Relaxed point defects in HgCdP8 (P-1)

Each is one defect in a periodic cell, named by the atoms that it adds and removes. Nearby atoms may have rearranged, and its site needn't be the most stable one. Unless it was free, the lattice is the bulk crystal's, which may come from another functional.

One interstitial Cd atom (Cd6Hg5P40, charge -3, atomic moments summing to 0.5 μB), loosely relaxed in r2SCAN:
51
Lattice="3.8962 5.326 7.477 6.8743 -0.0114 -7.7533 -5.2685 10.3927 0.258" pbc="T T T"
P 3.539 7.425 -6.781
P 5.082 1.257 -5.778
P 5.081 6.431 -5.67
P 2.491 8.869 -5.527
P 4.088 4.856 -4.59
P 4.058 9.988 -4.5
Cd 6.109 3.061 -4.053
Cd 5.856 8.022 -3.712
Cd 0.667 7.732 -3.493
P 2.885 0.558 -3.178
P 2.748 5.783 -3.005
P 2.721 10.872 -2.928
P 4.566 1.72 -2.327
P 1.863 4.096 -1.985
P 7.095 4.337 -1.933
P 4.305 12.006 -1.935
P 4.315 6.704 -1.776
P 1.826 9.302 -1.713
P -0.935 6.626 -1.6
P 3.451 3.007 -1.003
P 3.411 13.591 -0.757
P 3.423 8.351 -0.615
P -1.938 8.583 -0.399
P 2.078 1.432 -0.291
Hg 5.692 10.784 -0.202
Hg 0.559 10.818 0.013
Hg 4.86 4.988 0.14
Hg 0.197 5.128 0.089
Hg 5.127 15.536 0.123
P 7.355 7.465 0.59
P 2.039 7.349 0.837
P -1.846 10.467 0.846
P 2.211 12.634 0.864
P 6.464 9.168 1.681
P 1.137 8.965 1.974
P 3.719 11.578 1.966
P 1.299 14.253 1.98
P 1.083 3.844 2.052
P 3.513 6.34 2.067
Cd -2.205 12.606 2.504
P 2.796 9.865 3.002
P 2.865 15.294 3.056
P 2.405 4.966 3.323
Cd 4.846 7.939 3.577
Cd 0.071 12.823 3.812
P 1.62 10.896 4.61
P 1.088 6.054 4.748
P 0.515 14.625 5.621
P 0.443 9.47 5.704
P 2.802 6.86 5.792
P 1.918 8.492 6.948

One interstitial P atom (Cd5Hg5P41, charge +1), loosely relaxed in r2SCAN:
51
Lattice="3.8962 5.326 7.477 6.8743 -0.0114 -7.7533 -5.2685 10.3927 0.258" pbc="T T T"
P 5.029 1.202 -5.691
P 2.782 7.592 -5.717
P 4.725 6.614 -5.54
P 4.128 4.714 -4.565
P 4.395 10.198 -4.487
Cd 6.419 2.625 -4.028
Cd 0.575 7.861 -3.589
P 2.78 0.53 -3.059
P 2.793 5.72 -3.048
P 2.947 11.079 -3.024
P 7.201 4.221 -2.149
P 4.382 1.557 -1.962
P 1.915 4.082 -1.954
P 4.404 6.767 -1.993
P 1.92 9.438 -2.033
P -0.954 6.664 -1.81
P 4.455 12.014 -1.74
P 3.404 8.38 -0.888
P 3.493 3.196 -0.804
P 3.432 13.644 -0.668
P -1.859 8.297 -0.57
Hg 0.211 5.179 -0.16
Hg 5.419 5.38 -0.135
Hg 10.262 5.231 -0.004
Hg 5.025 10.272 0.061
Hg 0.012 10.568 0.175
P -3.11 6.667 0.257
P 7.429 7.479 0.551
P 2.141 2.234 0.713
P 2.065 7.421 0.65
P 2.034 12.671 0.802
P -3.529 9.61 1.48
P 1.113 3.87 1.795
P 3.597 6.475 1.839
P 1.144 9.038 1.809
P 6.472 9.034 1.75
P 1.147 14.322 1.947
P 3.566 11.668 1.959
P -1.539 11.862 2.229
P 2.646 4.89 2.966
P 2.671 10.003 3.036
P 2.713 15.275 3.11
Cd -0.318 7.867 3.734
Cd 4.734 7.858 3.727
Cd -0.677 13.352 4.057
P 1.327 5.839 4.531
P 1.328 10.999 4.553
P 2.89 6.782 5.727
P 0.371 9.388 5.671
P 0.471 14.703 5.836
P 1.946 8.457 6.812

One interstitial P atom (Cd5Hg5P41, charge +3), loosely relaxed in r2SCAN:
51
Lattice="3.8962 5.326 7.477 6.8743 -0.0114 -7.7533 -5.2685 10.3927 0.258" pbc="T T T"
P 3.555 7.24 -6.887
P 5.115 6.274 -5.762
P 2.675 8.935 -5.76
P 5.187 1.175 -5.616
P 4.097 4.757 -4.59
P 4.22 9.891 -4.545
Cd 0.92 7.8 -3.868
Cd 6.172 7.839 -3.899
Cd 5.567 2.756 -3.606
P 2.738 0.44 -3.084
P 2.796 5.761 -3.054
P 2.876 10.803 -2.96
P 7.229 4.101 -2.118
P 1.893 4.089 -1.978
P 4.384 6.792 -1.951
P -0.965 6.765 -1.874
P 1.839 9.272 -1.863
P 4.465 11.901 -1.892
P 4.212 1.407 -1.781
P 3.418 3.188 -0.74
P -1.996 8.255 -0.655
P 3.451 8.353 -0.726
P 3.506 13.522 -0.684
Hg 10.704 5.288 -0.284
Hg 5.775 5.514 -0.275
Hg 0.315 5.471 -0.224
Hg 5.426 10.398 0.043
Hg 0.129 10.258 0.059
P 1.901 2.261 0.606
P 7.557 7.431 0.635
P 2.139 7.269 0.757
P 2.115 12.556 0.755
P 0.8 3.857 1.703
P 6.481 8.943 1.784
P 1.316 14.321 1.831
P 3.669 6.187 1.853
P 1.141 8.891 1.908
P 3.668 11.545 1.864
P -2.033 11.939 2.458
P 2.36 4.824 2.907
P 2.761 9.884 2.98
P 2.83 15.229 3.127
Cd 0.13 12.903 3.608
P 2.012 2.673 3.691
Cd 4.713 7.753 3.731
P 1.457 10.891 4.538
P 1.201 5.816 4.574
P 0.337 14.507 5.632
P 2.839 6.761 5.685
P 0.416 9.398 5.711
P 1.992 8.448 6.847

One interstitial P atom (Cd5Hg5P41, charge -1), loosely relaxed in r2SCAN:
51
Lattice="3.8962 5.326 7.477 6.8743 -0.0114 -7.7533 -5.2685 10.3927 0.258" pbc="T T T"
P 3.76 7.409 -6.785
P 4.949 1.29 -5.788
P 5.242 6.219 -5.766
P 1.922 10.4 -5.655
P 3.146 8.712 -5.144
P 4.067 4.826 -4.606
P 4.638 9.947 -4.139
Cd 5.907 2.887 -3.946
Cd 0.642 7.875 -3.474
P 2.776 0.592 -3.072
P 2.72 5.858 -3.094
P 2.986 10.987 -2.991
P 7.169 4.265 -2.107
P 4.387 1.596 -1.974
P 1.942 4.115 -1.988
P 4.341 6.823 -2.003
P 1.935 9.462 -1.853
P 4.457 12.068 -1.804
P -0.972 6.589 -1.693
P 3.393 3.147 -0.772
P 3.458 8.401 -0.754
P 3.395 13.617 -0.717
P -1.798 8.32 -0.604
Hg 5.057 5.07 -0.288
Hg 0.161 4.868 -0.12
Hg 5.474 10.677 -0.049
Hg 0.039 10.525 0.128
P 7.253 7.53 0.536
P 2.054 7.387 0.699
P 2.077 12.686 0.855
P 1.679 1.706 0.976
P 6.402 9.171 1.679
P 1.002 3.644 1.946
P 3.562 6.351 1.853
P 1.195 9.046 1.857
P 1.162 14.374 1.908
P 3.643 11.764 1.996
P -1.717 11.481 2.14
P 2.627 4.71 2.959
P 2.741 10.067 3.02
P 2.707 15.353 3.083
Cd -0.354 7.693 3.745
Cd 4.622 7.959 3.691
Cd -0.483 13.147 3.71
P 1.337 5.773 4.493
P 1.36 11.001 4.572
P 2.858 6.828 5.637
P 0.395 9.354 5.628
P 0.534 14.569 5.687
P 1.902 8.395 6.851
Hg -1.459 15.265 7.204

One interstitial P atom (Cd5Hg5P41, charge -3), loosely relaxed in r2SCAN:
51
Lattice="3.8962 5.326 7.477 6.8743 -0.0114 -7.7533 -5.2685 10.3927 0.258" pbc="T T T"
P 3.695 7.373 -6.892
P 4.925 1.191 -5.96
P 5.176 6.229 -5.824
P 2.826 8.996 -5.676
P 4.038 4.756 -4.741
P 1.855 11.364 -4.218
Cd 0.98 7.895 -3.937
Cd 5.867 3.115 -3.775
P 2.832 0.523 -3.224
P 2.754 5.752 -3.167
P 3.416 10.63 -2.939
P 4.36 1.606 -2.095
P 1.872 4.074 -2.058
P 4.373 6.587 -1.966
P 7.163 4.435 -1.95
P -0.92 6.67 -1.862
P 2.074 9.291 -1.883
P 4.538 12.126 -1.875
P 3.172 2.939 -0.817
P 3.552 8.238 -0.746
P -1.827 8.309 -0.689
P 3.34 13.58 -0.691
Hg 0.333 5.186 -0.159
Hg 5.849 10.753 -0.238
Hg 4.785 4.82 -0.063
Hg 5.337 15.384 -0.115
Hg 0.053 10.532 0.031
P 7.249 7.444 0.358
P 2.095 7.304 0.708
P 2.021 12.539 0.795
P 1.331 1.829 1.575
P 6.374 9.078 1.565
P 1.117 8.945 1.799
P 3.637 11.576 1.834
P 3.602 6.313 1.923
P 1.138 14.175 1.944
P 0.947 3.961 2.006
P -1.831 11.626 2.116
P 2.689 9.969 2.943
P 2.75 15.253 2.937
P 2.63 4.771 3.102
P -2.161 9.799 3.27
Cd 4.594 7.943 3.681
Cd -0.472 7.622 3.796
Cd -0.456 13.022 3.856
P 1.396 10.993 4.495
P 1.388 5.875 4.637
P 0.408 9.377 5.574
P 2.951 6.887 5.739
P 0.534 14.663 5.691
P 1.94 8.482 6.851

Hg in place of one P atom (Cd5Hg6P39, charge +1), relaxed in r2SCAN:
50
Lattice="3.8962 5.326 7.477 6.8743 -0.0114 -7.7533 -5.2685 10.3927 0.258" pbc="T T T"
P 3.645 7.264 -6.895
P 5.09 1.158 -5.739
P 5.163 6.288 -5.687
P 2.669 8.829 -5.708
P 4.137 4.718 -4.569
P 4.204 9.883 -4.565
Cd 0.89 7.773 -3.795
Cd 5.931 2.604 -3.741
P 2.74 0.482 -3.159
P 2.825 5.736 -3.005
P 2.847 10.914 -3.029
P 7.225 4.22 -2.173
P 4.314 1.451 -1.992
P 1.859 4.147 -1.859
P -0.978 6.731 -1.861
P 4.383 6.755 -1.869
P 1.891 9.296 -1.914
P 4.428 11.937 -1.924
P 3.396 3.033 -0.79
P 3.481 13.573 -0.803
P -1.902 8.306 -0.653
P 3.391 8.328 -0.703
Hg 5.385 5.299 -0.078
Hg 5.497 10.592 -0.058
Hg -0.215 5.194 -0.012
Hg 5.339 15.514 -0.022
Hg 0.108 10.368 0.058
P 1.988 1.779 0.39
P 7.422 7.475 0.617
P 2.11 12.601 0.711
P 2.038 7.293 0.793
Hg 1.418 3.681 1.83
P 6.461 9.09 1.76
P 1.114 8.953 1.902
P 3.632 11.602 1.874
P 1.211 14.217 1.891
P 3.656 6.456 1.979
P -1.758 11.488 2.016
P 2.686 10.006 2.999
P 2.764 15.224 3.065
P 2.82 4.999 3.322
Cd 4.637 8.078 3.74
Cd -0.515 12.985 3.832
Cd -0.649 7.877 3.881
P 1.348 11.013 4.526
P 1.299 5.938 4.599
P 0.394 9.458 5.705
P 0.421 14.575 5.688
P 2.855 6.869 5.794
P 1.908 8.494 6.904

Hg in place of one P atom (Cd5Hg6P39, charge -1), relaxed in r2SCAN:
50
Lattice="3.8962 5.326 7.477 6.8743 -0.0114 -7.7533 -5.2685 10.3927 0.258" pbc="T T T"
P 3.569 7.308 -6.86
P 4.99 1.109 -5.73
P 5.131 6.375 -5.713
P 2.643 8.925 -5.7
P 4.197 4.747 -4.622
P 4.201 9.94 -4.538
Cd 6.151 2.597 -3.914
Cd 0.863 7.836 -3.761
P 2.737 0.488 -3.114
P 2.858 5.744 -3.083
P 2.826 10.975 -3.05
P 7.143 4.174 -2.067
P 4.347 1.421 -1.965
P 4.407 6.782 -1.964
P 1.941 4.195 -1.889
P 1.88 9.371 -1.933
P 4.391 11.981 -1.891
P -0.955 6.64 -1.684
P 3.49 8.442 -0.852
P 3.454 3.089 -0.821
P 3.439 13.565 -0.713
P -1.954 8.284 -0.621
Hg 5.406 5.275 -0.179
Hg 5.377 10.469 -0.067
Hg 5.452 15.681 -0.009
Hg -0.172 5.016 0.169
Hg -0.054 10.313 0.186
P 2.009 1.983 0.498
P 7.351 7.465 0.626
P 2.345 7.408 0.772
P 2.075 12.566 0.779
P 0.97 3.415 1.739
P 6.465 9.103 1.789
P 4.091 6.763 1.884
P 1.218 8.925 1.904
P 3.626 11.63 1.948
P 1.153 14.199 1.916
P -1.745 11.517 2.051
Hg 2.731 4.864 2.556
P 2.681 10.043 3.068
P 2.698 15.201 3.089
Cd -0.374 12.896 3.808
Cd -0.478 7.665 3.929
Cd 4.389 8.072 4.051
P 1.288 5.767 4.605
P 1.369 11.001 4.631
P 0.338 9.412 5.687
P 0.402 14.559 5.673
P 2.747 6.807 5.778
P 1.825 8.46 6.906

Hg in place of one P atom (Cd5Hg6P39, charge -3), loosely relaxed in r2SCAN:
50
Lattice="3.8962 5.326 7.477 6.8743 -0.0114 -7.7533 -5.2685 10.3927 0.258" pbc="T T T"
P 3.611 7.287 -6.831
P 5.049 1.067 -5.756
P 5.149 6.349 -5.667
P 2.61 8.891 -5.707
P 4.216 4.708 -4.591
P 4.192 9.878 -4.58
Cd 6.347 2.684 -4.134
Cd 0.73 7.906 -3.721
P 2.726 0.466 -3.083
P 2.852 5.711 -3.073
P 2.884 10.945 -3.06
P 7.147 4.169 -2.084
P 4.33 1.502 -2.024
P 1.887 9.365 -1.955
P 1.907 4.17 -1.897
P 4.374 6.738 -1.903
P 4.446 11.877 -1.843
P -0.944 6.678 -1.655
P 3.393 3.06 -0.801
P 3.387 8.367 -0.8
P 3.53 13.605 -0.804
P -1.799 8.33 -0.449
Hg 5.341 5.267 -0.039
Hg 5.266 10.275 0.007
Hg -0.068 5.057 0.134
Hg -5.036 10.417 0.085
Hg 0.213 10.602 0.103
P 1.966 2.036 0.613
P 7.398 7.44 0.641
P 2.198 12.633 0.731
P 2.19 7.411 0.827
P 1.16 3.662 1.786
P 3.962 6.814 1.862
P 6.486 9.014 1.859
P 1.184 9.055 1.905
P 1.169 14.14 1.947
P -1.75 11.438 2.011
P 3.675 11.651 1.964
Hg 3.191 4.703 3.073
P 2.678 10.114 3.108
P 2.691 15.211 3.094
Cd -0.536 7.757 3.955
Cd 4.325 8.072 4.04
Cd -0.649 12.954 3.957
P 1.228 5.819 4.572
P 1.34 11.078 4.66
P 0.361 9.462 5.738
P 2.705 6.823 5.757
P 0.545 14.506 5.78
P 1.86 8.476 6.934

Hg in place of one P atom (Cd5Hg6P39, charge -2, atomic moments summing to 0.5 μB), relaxed in r2SCAN:
50
Lattice="3.8962 5.326 7.477 6.8743 -0.0114 -7.7533 -5.2685 10.3927 0.258" pbc="T T T"
P 3.586 7.297 -6.83
P 5.041 1.083 -5.741
P 5.152 6.369 -5.688
P 2.625 8.919 -5.698
P 4.228 4.73 -4.604
P 4.199 9.906 -4.55
Cd 6.268 2.66 -4.044
Cd 0.786 7.886 -3.75
P 2.746 0.484 -3.091
P 2.876 5.729 -3.072
P 2.856 10.957 -3.043
P 7.165 4.169 -2.07
P 4.35 1.48 -1.992
P 1.937 4.192 -1.885
P 4.41 6.759 -1.922
P 1.892 9.356 -1.937
P 4.416 11.924 -1.844
P -0.97 6.676 -1.674
P 3.431 3.079 -0.798
P 3.449 8.395 -0.812
P 3.485 13.576 -0.725
P -1.885 8.316 -0.523
Hg 5.431 5.257 -0.128
Hg 5.325 10.356 -0.006
Hg -0.068 5.089 0.14
Hg 0.12 10.469 0.131
Hg -5.107 10.428 0.163
P 1.997 2.026 0.581
P 7.389 7.449 0.647
P 2.288 7.393 0.826
P 2.129 12.592 0.779
P 1.077 3.576 1.77
P 6.49 9.049 1.847
P 4.059 6.811 1.888
P 1.202 8.983 1.912
P -1.738 11.476 2.045
P 3.641 11.623 1.975
P 1.163 14.169 1.953
Hg 3.034 4.743 2.842
P 2.659 10.077 3.118
P 2.706 15.209 3.098
Cd -0.484 7.708 3.944
Cd -0.604 12.971 3.928
Cd 4.345 8.095 4.063
P 1.286 5.792 4.602
P 1.322 11.053 4.658
P 0.352 9.432 5.732
P 0.471 14.554 5.74
P 2.735 6.831 5.785
P 1.856 8.482 6.944

Cd in place of one P atom (Cd6Hg5P39, charge -1), relaxed in r2SCAN:
50
Lattice="3.8962 5.326 7.477 6.8743 -0.0114 -7.7533 -5.2685 10.3927 0.258" pbc="T T T"
P 3.56 7.304 -6.86
P 4.99 1.102 -5.73
P 5.132 6.381 -5.722
P 2.647 8.934 -5.705
P 4.208 4.748 -4.635
P 4.202 9.944 -4.536
Cd 6.195 2.625 -3.981
Cd 0.87 7.836 -3.781
P 2.735 0.483 -3.109
P 2.859 5.743 -3.103
P 2.823 10.971 -3.044
P 7.134 4.161 -2.058
P 4.348 1.427 -1.971
P 4.398 6.786 -1.976
P 1.947 4.187 -1.915
P 1.861 9.366 -1.94
P 4.388 11.968 -1.88
P -0.957 6.657 -1.699
P 3.456 3.092 -0.829
P 3.453 8.417 -0.845
P 3.437 13.561 -0.707
P -1.969 8.284 -0.624
Hg 5.399 5.294 -0.173
Hg 10.722 5.319 -0.248
Hg 5.334 10.437 -0.051
Hg -0.097 5.08 0.134
Hg -0.041 10.325 0.178
P 2.006 2.003 0.504
P 7.356 7.461 0.622
P 2.307 7.365 0.775
P 2.072 12.558 0.781
P 0.981 3.467 1.712
P 6.47 9.094 1.792
P 4.061 6.719 1.855
P 1.211 8.916 1.902
P 3.621 11.621 1.949
P 1.152 14.193 1.914
P -1.751 11.529 2.056
Cd 2.731 4.85 2.748
P 2.688 10.022 3.062
P 2.692 15.2 3.089
Cd -0.333 12.861 3.806
Cd -0.5 7.691 3.924
Cd 4.432 8.048 3.999
P 1.273 5.786 4.644
P 1.38 10.979 4.632
P 0.341 9.41 5.701
P 0.385 14.554 5.669
P 2.755 6.831 5.791
P 1.841 8.48 6.926

Cd in place of one P atom (Cd6Hg5P39, charge -3), loosely relaxed in r2SCAN:
50
Lattice="3.8962 5.326 7.477 6.8743 -0.0114 -7.7533 -5.2685 10.3927 0.258" pbc="T T T"
P 3.61 7.283 -6.827
P 5.049 1.051 -5.757
P 5.152 6.344 -5.667
P 2.611 8.884 -5.698
P 4.221 4.705 -4.58
P 4.2 9.877 -4.588
Cd 6.33 2.649 -4.101
Cd 0.68 7.923 -3.678
P 2.715 0.463 -3.082
P 2.855 5.709 -3.07
P 2.899 10.943 -3.056
P 7.144 4.157 -2.074
P 4.326 1.501 -2.034
P 1.913 4.164 -1.896
P 4.379 6.748 -1.913
P 1.895 9.374 -1.944
P 4.467 11.872 -1.846
P -0.952 6.68 -1.649
P 3.408 3.064 -0.804
P 3.389 8.361 -0.798
P 3.546 13.602 -0.816
P -1.792 8.33 -0.428
Hg 5.37 5.319 -0.031
Hg 5.256 10.261 0.013
Hg -0.049 5.074 0.135
Hg -5.045 10.393 0.084
Hg 0.254 10.644 0.107
P 1.983 2.008 0.588
P 7.41 7.444 0.641
P 2.22 12.634 0.732
P 2.195 7.405 0.834
P 1.123 3.607 1.768
P 3.941 6.747 1.876
P 6.501 9.014 1.862
P 1.198 9.061 1.901
P 1.159 14.136 1.934
P -1.737 11.438 2.005
P 3.695 11.66 1.976
Cd 3.025 4.716 3.066
P 2.692 10.116 3.112
P 2.675 15.207 3.089
Cd -0.522 7.788 3.915
Cd -0.679 13.025 3.94
Cd 4.365 8.064 4.007
P 1.213 5.826 4.596
P 1.335 11.09 4.645
P 0.364 9.467 5.729
P 2.717 6.826 5.757
P 0.549 14.501 5.786
P 1.865 8.481 6.923

Cd in place of one P atom (Cd6Hg5P39, charge -2, atomic moments summing to 0.5 μB), loosely relaxed in r2SCAN:
50
Lattice="3.8962 5.326 7.477 6.8743 -0.0114 -7.7533 -5.2685 10.3927 0.258" pbc="T T T"
P 3.586 7.295 -6.829
P 5.042 1.074 -5.739
P 5.152 6.363 -5.691
P 2.625 8.912 -5.691
P 4.228 4.728 -4.602
P 4.206 9.905 -4.556
Cd 6.285 2.668 -4.069
Cd 0.747 7.888 -3.718
P 2.739 0.481 -3.088
P 2.871 5.728 -3.078
P 2.863 10.955 -3.048
P 7.16 4.163 -2.065
P 4.347 1.485 -2.002
P 1.935 4.185 -1.896
P 4.404 6.773 -1.939
P 1.888 9.364 -1.939
P 4.421 11.915 -1.841
P -0.972 6.678 -1.671
P 3.434 3.081 -0.804
P 3.435 8.39 -0.812
P 3.487 13.574 -0.73
P -1.878 8.318 -0.51
Hg 5.439 5.321 -0.111
Hg 5.308 10.343 0.001
Hg -0.041 5.108 0.134
Hg 0.142 10.496 0.124
Hg -5.105 10.43 0.18
P 2.002 2.026 0.577
P 7.4 7.449 0.646
P 2.265 7.375 0.816
P 2.132 12.595 0.778
P 1.085 3.585 1.756
P 6.496 9.047 1.845
P 4.018 6.757 1.88
P 1.206 8.986 1.901
P 1.151 14.172 1.943
P -1.732 11.479 2.041
P 3.642 11.63 1.979
Cd 2.986 4.737 2.944
P 2.667 10.07 3.111
P 2.692 15.207 3.095
Cd -0.479 7.728 3.916
Cd -0.584 12.952 3.937
Cd 4.373 8.078 4.026
P 1.281 5.799 4.617
P 1.329 11.045 4.653
P 0.356 9.429 5.73
P 0.474 14.547 5.747
P 2.747 6.835 5.791
P 1.866 8.486 6.943

P in place of one Hg atom (Cd5Hg4P41, charge +1), loosely relaxed in r2SCAN:
50
Lattice="3.8962 5.326 7.477 6.8743 -0.0114 -7.7533 -5.2685 10.3927 0.258" pbc="T T T"
P 1.753 10.607 -6.997
P 3.453 7.421 -6.855
P 5.253 1.084 -5.791
P 4.993 6.394 -5.723
P 2.635 9.088 -5.565
P 4.162 4.698 -4.63
P 4.255 9.965 -4.399
Cd 6.185 2.705 -3.866
Cd 0.811 7.736 -3.671
P 2.808 0.526 -3.204
P 2.806 5.639 -3.056
P 2.9 10.983 -2.926
P 7.288 4.196 -2.068
P 4.317 1.543 -1.983
P 1.767 4.067 -1.981
P 4.387 6.629 -1.904
P 1.949 9.297 -1.917
P -1.106 6.734 -1.769
P 4.481 11.946 -1.764
P 3.216 3.005 -0.772
P 3.457 8.279 -0.765
P -1.983 8.367 -0.579
P 3.594 13.652 -0.649
Hg -0.082 5.184 -0.052
Hg 5.352 5.218 -0.034
Hg 5.396 10.307 -0.017
Hg 0.237 10.453 -0.049
P 7.601 7.368 0.424
P 2.02 7.336 0.701
P 2.184 12.597 0.749
P 1.886 1.996 0.803
P 6.591 8.867 1.707
P 0.943 3.747 1.809
P 3.546 6.332 1.838
P 1.121 9.003 1.829
P 3.693 11.578 1.927
P 1.223 14.165 1.955
P -1.731 11.501 2.108
P 2.573 4.708 2.916
P 2.665 10.007 3.019
P 2.83 15.163 3.053
Cd 4.522 7.864 3.72
Cd -0.553 7.744 3.808
Cd -0.765 13.139 4.027
P 1.329 5.766 4.497
P 1.269 11.033 4.51
P 2.914 6.748 5.617
P 0.354 9.375 5.6
P 0.407 14.764 5.754
P 1.995 8.422 6.645

P in place of one Hg atom (Cd5Hg4P41, charge -1), loosely relaxed in r2SCAN:
50
Lattice="3.8962 5.326 7.477 6.8743 -0.0114 -7.7533 -5.2685 10.3927 0.258" pbc="T T T"
P 3.543 7.331 -6.803
P 5.087 1.142 -5.951
P 5.122 6.332 -5.692
P 2.682 9.01 -5.723
P 4.226 4.693 -4.575
P 4.262 9.907 -4.553
Cd 6.475 2.459 -4.088
Cd 1.08 7.811 -3.921
P 2.833 0.455 -3.157
P 2.827 5.682 -3.075
P 2.926 10.862 -3.01
P 7.227 4.052 -2.143
P 4.424 1.462 -2.045
P 1.896 4.069 -1.955
P 4.37 6.704 -1.899
P 1.91 9.288 -1.917
P -1.005 6.729 -1.756
P 4.423 11.904 -1.813
P 3.509 3.107 -0.883
P 3.44 8.319 -0.742
P 3.525 13.533 -0.655
P -1.966 8.303 -0.566
Hg 5.392 5.12 -0.219
P 10.269 5.815 -0.145
Hg -0.086 5.207 0.081
Hg -0.011 10.407 0.129
Hg 5.375 10.478 0.053
P 7.399 7.495 0.464
P 2.158 2.108 0.63
P 2.052 7.36 0.766
P 2.073 12.537 0.757
P 1.168 3.73 1.763
P 6.54 9.011 1.771
P 3.59 6.378 1.922
P 1.136 8.993 1.902
P 3.611 11.597 1.944
P 1.158 14.162 1.914
P -1.626 11.592 2.171
P 2.623 4.781 3.021
P 2.757 15.162 2.979
P 2.679 10.007 3.08
Cd 4.833 7.792 3.712
Cd -0.72 7.928 3.838
Cd -0.701 13.123 4.082
P 1.209 5.728 4.514
P 1.323 11.076 4.56
P 0.314 9.481 5.637
P 2.735 6.773 5.781
P 0.414 14.725 5.807
P 1.88 8.515 6.762

P in place of one Hg atom (Cd5Hg4P41, charge -3), loosely relaxed in r2SCAN:
50
Lattice="3.8962 5.326 7.477 6.8743 -0.0114 -7.7533 -5.2685 10.3927 0.258" pbc="T T T"
P 1.832 10.255 -6.036
P 4.935 1.245 -5.875
P 5.286 6.197 -5.804
P 3.077 8.754 -5.238
P 4.098 4.786 -4.672
P 4.588 9.944 -4.198
Cd 5.961 2.799 -4.023
Cd 0.651 7.908 -3.594
P 2.715 5.825 -3.194
P 2.775 0.54 -3.123
P 2.967 10.992 -3.032
P 1.941 4.086 -2.074
P 7.194 4.172 -2.141
P 4.31 6.786 -2.064
P 4.392 1.563 -2.046
P 1.923 9.45 -1.894
P -1.01 6.592 -1.785
P 4.432 12.103 -1.814
P 3.382 3.116 -0.854
P 3.453 8.371 -0.81
P -1.834 8.318 -0.691
P 3.451 13.676 -0.639
Hg 5.108 5.005 -0.395
Hg 0.081 4.814 -0.224
Hg 5.614 10.806 -0.079
Hg -0.082 10.509 0.142
P 7.263 7.541 0.464
P 2.05 7.361 0.65
P 2.043 12.634 0.787
P 1.574 1.553 0.862
P -3.065 7.412 0.948
P 6.418 9.176 1.608
P 0.968 3.593 1.842
P 3.546 6.333 1.83
P 1.179 9.013 1.801
P 3.611 11.722 1.934
P 1.113 14.309 1.882
P -1.798 11.483 2.088
P 2.579 4.664 2.876
P 2.709 10.039 2.976
P 2.678 15.319 2.995
Cd -0.269 7.608 3.695
Cd -0.639 13.222 3.803
Cd 4.437 7.729 3.943
P 1.314 10.99 4.496
P 1.407 5.709 4.55
P 0.386 9.313 5.551
P 0.455 14.668 5.764
P 2.914 6.599 5.854
P 1.915 8.352 6.736

P in place of one Hg atom (Cd5Hg4P41, charge -2, atomic moments summing to 0.5 μB), loosely relaxed in r2SCAN:
50
Lattice="3.8962 5.326 7.477 6.8743 -0.0114 -7.7533 -5.2685 10.3927 0.258" pbc="T T T"
P 3.621 7.362 -6.809
P 1.831 10.436 -6.548
P 5.05 1.168 -5.786
P 5.167 6.276 -5.78
P 2.79 8.904 -5.403
P 4.131 4.744 -4.654
P 4.378 9.935 -4.309
Cd 6.075 2.769 -3.965
Cd 0.72 7.824 -3.611
P 2.795 0.525 -3.122
P 2.763 5.754 -3.137
P 2.903 10.973 -2.97
P 7.235 4.204 -2.117
P 4.407 1.549 -2.022
P 1.962 4.066 -2.014
P 4.347 6.767 -2.015
P 1.909 9.389 -1.862
P -1.045 6.65 -1.768
P 4.423 12.039 -1.81
P 3.475 3.135 -0.831
P 3.458 8.346 -0.784
P -1.94 8.319 -0.629
P 3.478 13.648 -0.641
Hg 5.201 5.077 -0.279
Hg 0.09 4.942 -0.222
Hg 5.532 10.635 -0.042
Hg -0.013 10.441 0.1
P 7.415 7.46 0.464
P 1.691 1.782 0.737
P 2.046 7.354 0.68
P 2.068 12.612 0.791
P 6.481 9.04 1.652
P 0.968 3.676 1.82
P 3.565 6.336 1.83
P 1.153 8.989 1.845
P 3.621 11.658 1.937
P 1.161 14.267 1.923
P -1.819 11.49 2.083
P 2.583 4.69 2.892
P 2.697 10.014 3.009
P 2.739 15.245 3.054
Cd -0.423 7.673 3.766
Cd 4.511 7.791 3.855
Cd -0.686 13.168 3.864
P 1.387 5.753 4.524
P 1.302 10.998 4.516
P 0.382 9.34 5.596
P 2.94 6.665 5.753
P 0.407 14.692 5.761
P 1.97 8.375 6.709

P in place of one Cd atom (Cd4Hg5P41, charge +1), loosely relaxed in r2SCAN:
50
Lattice="3.8962 5.326 7.477 6.8743 -0.0114 -7.7533 -5.2685 10.3927 0.258" pbc="T T T"
P 3.561 7.301 -6.862
P 2.579 8.954 -5.767
P 5.096 6.302 -5.695
P 5.075 1.033 -5.548
P 4.136 9.969 -4.614
P 4.134 4.738 -4.518
Cd 6.201 7.81 -3.878
P 5.708 2.209 -3.76
Cd 0.794 7.68 -3.706
P 2.727 0.389 -3.23
P 2.789 5.784 -3.039
P 2.755 10.959 -3.041
P 4.342 1.399 -2.115
P 7.213 4.136 -2.091
P 1.887 4.131 -1.951
P 4.369 6.815 -1.913
P 1.885 9.294 -1.937
P 4.34 11.978 -1.917
P -0.983 6.628 -1.714
P 3.51 3.17 -0.929
P 3.448 8.401 -0.722
P 3.496 13.584 -0.677
P -1.892 8.278 -0.576
Hg 0.238 0.077 -0.156
Hg 5.701 5.419 -0.225
Hg 5.609 10.538 -0.156
Hg 0.402 10.534 -0.004
Hg 0.084 5.209 0.112
P 2.14 2.168 0.578
P 2.06 7.358 0.743
P 7.464 7.437 0.743
P 2.113 12.546 0.761
P 1.128 3.685 1.828
P 6.464 9.054 1.801
P 3.614 6.384 1.901
P 1.081 8.973 1.881
P 3.635 11.52 1.896
P 1.124 14.149 1.887
P -1.666 11.503 2.033
P 2.64 4.779 2.991
P 2.634 9.972 3.049
P 2.701 15.023 3.1
Cd 4.489 8.036 3.729
Cd -0.809 13.088 3.928
P 1.279 5.75 4.561
P 1.327 10.979 4.622
P 2.839 6.811 5.706
P 0.395 9.348 5.725
P 0.462 14.559 5.711
P 1.934 8.39 6.923
